Relaxed surfaces of Cs4Br3CN (R3m)

Miller indices refer to the conventional cell with roughly a = 12.1 Å, c = 7.6 Å. A slab's termination, or an adsorbate's site, needn't be the most stable one. Unless it was free, the lattice is the bulk crystal's, which may come from another functional.

A (31-42) slab (15 Br, 5 C, 20 Cs and 5 N atoms), relaxed in r2SCAN with the first 15 atoms held:
45
Lattice="7.4135 0 0 -2.1049 18.7923 0 0 0 27.9574" pbc="T T F"
N 0.502 12.637 12.07
Cs 1.482 8.77 12.841
Br 5.175 8.848 12.813
Br 0.416 18.228 12.832
Cs 4.136 18.242 12.75
C 2.478 5.165 13.678
Cs 6.282 5.52 13.975
Cs 1.601 14.928 13.984
Br 5.292 14.927 13.983
N 2.882 6.008 14.382
Br 0.141 2.218 15.125
Cs -0.898 11.612 15.062
Br 2.795 11.598 15.144
Cs 3.861 2.14 15.153
C 2.752 17.327 15.989
Br 2.894 3.369 8.211
Cs 6.623 3.385 8.276
Cs 3.912 0.119 9.402
Cs -0.886 9.468 9.43
C -1.552 18.537 9.432
N 7.111 0.544 9.454
Br 2.805 9.478 9.452
Br -0.023 6.126 10.474
Cs 3.639 6.074 10.492
Br 2.918 15.606 10.475
Cs -0.773 15.488 10.598
C -0.242 12.1 11.344
Cs 3.681 12.227 11.643
Cs 1.356 2.711 11.656
Br 5.065 2.815 11.727
Br 0.437 8.249 16.308
Cs -0.99 17.684 16.266
Cs 4.193 8.329 16.369
N 2.958 18.316 16.581
Cs 1.505 4.902 17.262
Br 5.17 4.907 17.4
Cs 4.201 14.233 17.453
Br 0.477 14.368 17.499
N 5.43 11.1 18.069
Cs 1.105 10.983 18.543
Br 2.451 1.603 18.579
Cs 6.195 1.638 18.631
C 4.428 10.961 18.659
Br 4.953 17.033 19.649
Cs 1.28 17.137 19.604

A (11-20) slab (9 Br, 3 C, 12 Cs and 3 N atoms), relaxed in r2SCAN:
27
Lattice="7.4135 0 0 2.6543 7.2102 0 0 0 34.4798" pbc="T T F"
Cs 6.062 1.805 8.233
Br 2.329 1.831 8.282
C 9.441 7.166 10.849
Br 5.304 3.632 11.158
Cs 1.642 3.821 11.198
Cs 5.98 7.177 11.189
N 2.803 7.012 11.712
Cs 6.298 1.728 14.112
Br 2.585 1.882 14.187
Br 7.618 5.427 14.208
Cs 3.964 5.391 14.359
Br 0.063 0.057 17.24
Cs 3.791 0.059 17.24
C 4.902 3.184 17.24
Cs 8.683 3.623 17.24
N 5.358 4.262 17.24
Cs 3.964 5.391 20.121
Br 2.585 1.882 20.292
Br 7.618 5.427 20.272
Cs 6.298 1.728 20.368
N 2.803 7.012 22.768
Br 5.304 3.632 23.322
Cs 1.642 3.821 23.282
Cs 5.98 7.177 23.291
C 9.441 7.166 23.631
Br 2.329 1.831 26.197
Cs 6.062 1.805 26.247

A (01-12) slab (9 Br, 3 C, 12 Cs and 3 N atoms), relaxed in r2SCAN with the first 9 atoms held:
27
Lattice="7.4135 0 0 0 12.05 0 0 0 25.8621" pbc="T T F"
C 4.857 6.025 11.795
Cs 1.327 0 12.274
Br 5.018 0 12.272
Cs 1.248 6.025 12.258
N 5.262 6.025 12.894
Cs 3.861 3.072 14.025
Cs 3.861 8.978 14.025
Br 0.141 3 14.067
Br 0.141 9.05 14.067
C 6.639 0 8.62
Cs 3.321 0 8.733
Cs 3.51 6.025 8.726
Br 7.229 6.025 8.73
N 0.227 0 9.226
Br 2.691 3.037 10.476
Cs 6.416 2.965 10.47
Br 2.691 9.013 10.476
Cs 6.416 9.085 10.47
C 2.59 0 15.583
Cs 6.046 0 15.821
Br 2.412 6.025 15.839
Cs 6.117 6.025 15.955
N 1.801 0 16.447
Cs 1.556 2.941 17.559
Br 5.209 2.973 17.582
Cs 1.556 9.109 17.559
Br 5.209 9.077 17.582

A (11-23) slab (15 Br, 5 C, 20 Cs and 5 N atoms), relaxed in r2SCAN with the first 17 atoms held:
45
Lattice="7.4135 0 0 2.3796 18.4309 0 0 0 27.6329" pbc="T T F"
Cs 6.007 6.617 11.749
Cs 3.587 15.781 11.702
Br 7.28 15.843 11.757
N 2.607 6.493 12.372
Br 4.9 3.297 12.931
Cs 1.207 3.375 12.904
Br 2.363 12.523 12.941
Cs 6.086 12.523 12.942
C 7.237 0.094 13.652
Cs 3.628 0.003 14.106
Cs 1.207 9.168 14.059
Br 4.9 9.23 14.114
N 2.607 18.31 14.729
Cs 3.706 5.909 15.299
Br 7.397 5.909 15.298
Br 4.9 15.114 15.288
Cs 8.621 15.192 15.261
Br 2.137 16.43 8.248
Br 4.414 7.28 8.324
Cs 8.1 7.268 8.278
Cs 5.822 16.532 8.255
C 5.215 13.513 9.299
Br 7.254 4.012 9.439
Cs 3.536 4.054 9.538
Cs 8.571 13.227 9.501
N 4.347 12.908 9.799
Cs 6.307 0.686 10.517
Br 2.575 0.69 10.575
Cs 3.73 9.916 10.638
Br 7.421 9.917 10.577
C 2.021 6.652 11.37
C 7.341 11.883 16.213
Br 2.293 2.614 16.424
Cs 3.392 11.837 16.45
Cs 5.997 2.64 16.475
N 6.551 11.691 17.055
Br 2.451 8.547 17.572
Cs 6.174 8.51 17.617
Cs 3.653 17.72 17.641
Br 7.337 17.741 17.573
C 5.025 5.258 18.463
Cs 6.407 14.405 18.702
Br 2.652 14.454 18.75
Cs 1.711 5.272 18.765
N 6.043 5.482 18.992

A (21-31) slab (9 Br, 3 C, 12 Cs and 3 N atoms), relaxed in r2SCAN with the first 9 atoms held:
27
Lattice="7.4135 0 0 0.2747 12.3803 0 0 0 25.4693" pbc="T T F"
Cs 1.327 3.148 11.714
Br 5.018 3.147 11.713
Cs 1.482 9.265 11.741
Br 5.175 9.337 11.699
C 2.478 5.88 13.236
Cs 6.241 0.092 13.392
Br 2.521 0.094 13.475
Cs 6.282 6.284 13.461
N 2.882 6.839 13.77
Br 2.785 3.099 8.191
Cs 6.493 9.246 8.23
Cs 6.514 3.004 8.328
Br 2.77 9.283 8.278
C 7.112 12.191 9.583
Cs 3.393 0.007 9.918
Cs 3.593 6.152 9.927
Br 7.334 6.183 9.913
N 0.159 0.381 10.293
Br 0.387 9.394 15.245
Cs 4.028 3.12 15.262
Br 0.3 3.249 15.263
Cs 4.149 9.466 15.292
N 5.182 0.189 16.449
Cs 1.262 6.328 16.8
Cs 0.861 0.122 16.915
Br 4.929 6.264 16.921
C 4.18 0.086 17.044
